Relaxed structures: Fm-3m Li2S(111) on C2/c SrAl4O7(110)

6 cells of Li2S(111) on 2 of SrAl4O7(110), with [10-1] along [1-10]; the film is strained by +4.8% and −2.3% in the plane and −0.3% along its normal. The learned potential PET-MAD placed the film on the substrate, for up to three pairs of terminations. DFT then relaxed up to 6 Å on each side of the interface, with the rest of the substrate held and the rest of the film rigid, and the same atoms of each slab alone.

The interface (48 Al, 72 Li, 84 O, 36 S and 12 Sr atoms), relaxed in r2SCAN+rVV10:
252
Lattice="-1.8012 7.7044 0 -11.0682 0 0 0 0 53.76" pbc="T T F"
O -8.053 6.036 6.834
O -2.519 6.036 6.834
Al -12.146 5.313 7.284
Al -6.612 5.313 7.284
O -8.658 1.975 7.351
O -3.124 1.975 7.351
O -10.878 6.394 7.486
O -5.344 6.394 7.486
Sr -10.614 0.814 7.601
Sr -5.08 0.814 7.601
Al -9.27 6.119 8.099
Al -3.736 6.119 8.099
O -6.564 3.835 8.159
O -1.03 3.835 8.159
Al -8.206 3.027 8.582
Al -2.672 3.027 8.582
O -9.335 4.457 8.845
O -3.801 4.457 8.845
O -8.644 7.379 9.113
O -3.11 7.379 9.113
Al -10.879 3.785 9.513
Al -5.345 3.785 9.513
O -10.543 2.111 9.781
O -5.009 2.111 9.781
O -7.761 2.392 10.165
O -2.227 2.392 10.165
Al -7.399 0.696 10.39
Al -1.865 0.696 10.39
O -11.422 4.804 10.778
O -5.888 4.804 10.778
O -8.983 0.021 10.94
O -3.449 0.021 10.94
Al -10.166 1.314 11.283
Al -4.632 1.314 11.283
O -6.221 0.597 11.75
O -0.687 0.597 11.75
Al -10.877 6.133 11.741
Al -5.342 6.133 11.741
Sr -7.753 3.866 12.219
Sr -2.219 3.866 12.219
O -9.305 5.87 12.455
O -3.771 5.87 12.455
O -9.62 2.233 12.63
O -4.086 2.233 12.63
O -12.072 6.279 13.023
O -6.538 6.279 13.023
Al -8.112 7.034 13.014
Al -2.578 7.034 13.014
Al -10.161 2.703 14.204
Al -4.627 2.703 14.204
O -11.735 3.458 14.194
O -6.201 3.458 14.194
O -8.653 7.504 14.588
O -3.119 7.504 14.588
O -8.968 3.868 14.762
O -3.434 3.868 14.762
Sr -10.52 5.871 14.999
Sr -4.986 5.871 14.999
O -10.254 1.434 15.464
O -4.72 1.434 15.464
Al -7.394 3.62 15.475
Al -1.86 3.62 15.475
Al -6.309 0.718 15.938
Al -0.775 0.718 15.938
O -7.487 2.023 16.282
O -1.953 2.023 16.282
O -6.853 4.965 16.418
O -1.319 4.965 16.418
Al -9.076 1.347 16.811
Al -3.542 1.347 16.811
O -10.52 7.37 17.078
O -4.986 7.37 17.078
O -7.753 7.637 17.449
O -2.219 7.637 17.449
Al -7.395 5.956 17.717
Al -1.861 5.956 17.717
O -9.619 2.338 18.109
O -4.085 2.338 18.109
O -8.985 5.28 18.246
O -3.451 5.28 18.246
Al -10.162 6.585 18.589
Al -4.628 6.585 18.589
Al -9.078 3.683 19.052
Al -3.543 3.683 19.052
O -11.752 5.869 19.063
O -6.218 5.869 19.063
Sr -5.952 1.432 19.528
Sr -0.418 1.432 19.528
O -7.504 3.435 19.765
O -1.97 3.435 19.765
O -9.62 7.504 19.94
O -4.086 7.504 19.94
O -10.271 3.845 20.333
O -4.737 3.845 20.333
Al -11.845 4.6 20.324
Al -6.311 4.6 20.324
Al -8.36 0.269 21.513
Al -2.826 0.269 21.513
O -9.934 1.024 21.504
O -4.4 1.024 21.504
O -6.852 5.07 21.898
O -1.318 5.07 21.898
O -7.167 1.433 22.072
O -1.633 1.433 22.072
Sr -8.719 3.437 22.309
Sr -3.185 3.437 22.309
O -10.246 6.664 22.709
Al -11.132 1.168 22.788
Al -5.589 1.206 22.785
O -4.702 6.742 22.839
Al -11.827 5.984 23.223
Al -6.309 6.004 23.246
O -7.489 7.307 23.566
O -1.939 7.276 23.623
O -5.034 2.56 23.715
O -10.616 2.505 23.751
Al -9.075 6.615 24.052
Al -3.529 6.591 24.207
O -8.695 4.948 24.316
O -3.202 4.896 24.483
O -11.487 5.178 24.715
O -5.935 5.245 24.767
Al -11.182 3.504 25.033
Al -5.573 3.558 25.012
O -9.753 7.619 25.271
O -7.186 2.867 25.476
O -3.885 7.532 25.62
O -1.654 2.83 25.699
Al -8.348 4.2 25.842
Al -2.83 4.171 26.048
Al -7.282 1.218 26.186
O -9.95 3.478 26.329
O -4.496 3.484 26.465
O -5.645 0.845 26.626
Al -1.729 1.25 26.572
Sr -11.692 6.835 26.586
Sr -5.956 6.611 26.9
O -7.811 5.056 27.217
O -11.206 1.125 27.347
O -2.188 5.146 27.318
O -8.415 1.407 27.5
Al -4.71 2.021 27.505
O -3.104 1.375 27.632
Al -9.909 2.283 27.62
Li -8.614 6.066 28.534
Li -7.231 3.876 28.655
Li -12.004 4.535 28.803
Li -3.19 5.657 28.807
Li -10.826 0.556 29.317
Li -7.952 1.094 29.367
Li -2.973 1.82 29.437
S -5.643 2.033 29.553
S -10.807 6.582 29.641
S -9.953 2.911 29.76
S -6.801 5.629 30.071
S -1.732 0.002 30.238
S -2.627 3.971 30.307
Li -4.996 4.041 30.764
Li -9.082 5.055 30.821
Li -5.807 7.496 30.89
Li -1.002 2.404 30.98
Li -1.881 6.12 31.023
Li -5.831 1.629 32.407
Li -10.611 6.815 32.364
Li -9.654 2.774 32.475
Li -6.723 5.452 32.479
Li -1.739 0.221 32.588
Li -2.677 4.087 32.628
S -9.053 5 33.245
S -8.085 1.159 33.295
S -5.054 3.743 33.294
S -5.95 7.612 33.304
S -0.982 2.4 33.351
S -1.888 6.266 33.373
Li -10.457 0.739 34.13
Li -3.378 2.023 34.13
Li -7.368 3.308 34.13
Li -11.357 4.591 34.13
Li -4.279 5.876 34.13
Li -8.268 7.16 34.13
Li -8.11 1.14 35.76
Li -1.031 2.424 35.76
Li -5.021 3.708 35.76
Li -9.011 4.992 35.76
Li -1.932 6.276 35.76
Li -5.922 7.56 35.76
S -10.463 0.726 36.574
S -3.384 2.01 36.574
S -7.374 3.294 36.574
S -11.363 4.578 36.574
S -4.285 5.862 36.574
S -8.274 7.146 36.574
Li -1.748 0.311 37.387
Li -5.738 1.595 37.387
Li -9.727 2.879 37.387
Li -2.649 4.163 37.387
Li -6.638 5.448 37.387
Li -10.628 6.732 37.387
Li -10.47 0.712 39.017
Li -3.391 1.996 39.017
Li -7.381 3.28 39.017
Li -11.37 4.564 39.017
Li -4.292 5.848 39.017
Li -8.281 7.132 39.017
S -1.754 0.298 39.831
S -5.744 1.582 39.831
S -9.733 2.866 39.831
S -2.655 4.15 39.831
S -6.644 5.434 39.831
S -10.634 6.718 39.831
Li -8.097 1.167 40.644
Li -1.019 2.451 40.644
Li -5.008 3.736 40.644
Li -8.998 5.02 40.644
Li -1.919 6.304 40.644
Li -5.909 7.588 40.644
Li -1.761 0.284 42.275
Li -5.751 1.568 42.275
Li -9.74 2.852 42.275
Li -2.662 4.136 42.275
Li -6.651 5.42 42.275
Li -10.641 6.704 42.275
S -8.104 1.158 43.072
S -1.026 2.442 43.072
S -5.015 3.726 43.072
S -9.005 5.01 43.072
S -1.926 6.294 43.072
S -5.916 7.578 43.072
Li -10.457 0.742 43.898
Li -3.378 2.026 43.898
Li -7.368 3.31 43.898
Li -11.357 4.594 43.898
Li -4.279 5.878 43.898
Li -8.268 7.162 43.898
Li -8.104 1.149 45.502
Li -1.026 2.433 45.502
Li -5.015 3.717 45.502
Li -9.005 5.001 45.502
Li -1.926 6.285 45.502
Li -5.916 7.569 45.502
S -10.469 0.718 46.356
S -3.391 2.002 46.356
S -7.38 3.286 46.356
S -11.37 4.57 46.356
S -4.291 5.854 46.356
S -8.281 7.138 46.356
Li -1.756 0.302 47.001
Li -5.745 1.586 47.001
Li -9.735 2.87 47.001
Li -2.656 4.154 47.001
Li -6.646 5.439 47.001
Li -10.635 6.723 47.001

The strained slab of Fm-3m Li2S(111) alone (72 Li and 36 S atoms), relaxed in r2SCAN+rVV10:
108
Lattice="-1.8012 7.7044 0 -11.0682 0 0 0 0 30.72" pbc="T T F"
Li -10.463 0.741 6.568
Li -3.385 2.025 6.568
Li -7.375 3.309 6.568
Li -11.364 4.593 6.568
Li -4.285 5.877 6.568
Li -8.275 7.162 6.568
S -1.747 0.325 7.209
S -5.737 1.609 7.209
S -9.726 2.893 7.209
S -2.648 4.177 7.209
S -6.637 5.461 7.209
S -10.627 6.745 7.209
Li -8.1 1.178 8.053
Li -1.021 2.462 8.053
Li -5.01 3.746 8.053
Li -9 5.03 8.053
Li -1.921 6.314 8.053
Li -5.911 7.598 8.053
Li -1.764 0.299 9.659
Li -5.754 1.583 9.659
Li -9.744 2.867 9.659
Li -2.665 4.151 9.659
Li -6.655 5.435 9.659
Li -10.644 6.719 9.659
S -8.104 1.169 10.485
S -1.026 2.453 10.485
S -5.015 3.737 10.485
S -9.005 5.021 10.485
S -1.926 6.305 10.485
S -5.916 7.59 10.485
Li -10.456 0.759 11.281
Li -3.377 2.043 11.281
Li -7.367 3.327 11.281
Li -11.356 4.611 11.281
Li -4.278 5.895 11.281
Li -8.267 7.179 11.281
Li -8.109 1.16 12.912
Li -1.03 2.444 12.912
Li -5.02 3.728 12.912
Li -9.01 5.012 12.912
Li -1.931 6.296 12.912
Li -5.921 7.58 12.912
S -10.462 0.745 13.726
S -3.383 2.03 13.726
S -7.373 3.314 13.726
S -11.362 4.598 13.726
S -4.284 5.882 13.726
S -8.273 7.166 13.726
Li -1.747 0.331 14.539
Li -5.737 1.615 14.539
Li -9.726 2.899 14.539
Li -2.648 4.183 14.539
Li -6.637 5.467 14.539
Li -10.627 6.751 14.539
Li -10.469 0.732 16.169
Li -3.39 2.016 16.169
Li -7.38 3.3 16.169
Li -11.369 4.584 16.169
Li -4.291 5.868 16.169
Li -8.28 7.152 16.169
S -1.753 0.317 16.983
S -5.743 1.601 16.983
S -9.732 2.886 16.983
S -2.654 4.17 16.983
S -6.643 5.454 16.983
S -10.633 6.738 16.983
Li -8.096 1.187 17.796
Li -1.018 2.471 17.796
Li -5.007 3.755 17.796
Li -8.997 5.039 17.796
Li -1.918 6.323 17.796
Li -5.908 7.607 17.796
Li -1.76 0.303 19.426
Li -5.75 1.588 19.426
Li -9.739 2.872 19.426
Li -2.661 4.156 19.426
Li -6.65 5.44 19.426
Li -10.64 6.724 19.426
S -8.103 1.177 20.224
S -1.025 2.461 20.224
S -5.014 3.745 20.224
S -9.004 5.029 20.224
S -1.925 6.314 20.224
S -5.915 7.598 20.224
Li -10.456 0.761 21.05
Li -3.377 2.046 21.05
Li -7.367 3.329 21.05
Li -11.356 4.614 21.05
Li -4.278 5.898 21.05
Li -8.267 7.182 21.05
Li -8.103 1.168 22.654
Li -1.024 2.452 22.654
Li -5.014 3.736 22.654
Li -9.004 5.021 22.654
Li -1.925 6.305 22.654
Li -5.915 7.589 22.654
S -10.468 0.738 23.508
S -3.39 2.022 23.508
S -7.379 3.306 23.508
S -11.369 4.59 23.508
S -4.29 5.874 23.508
S -8.28 7.158 23.508
Li -1.754 0.322 24.152
Li -5.744 1.606 24.152
Li -9.734 2.89 24.152
Li -2.655 4.174 24.152
Li -6.645 5.458 24.152
Li -10.634 6.742 24.152
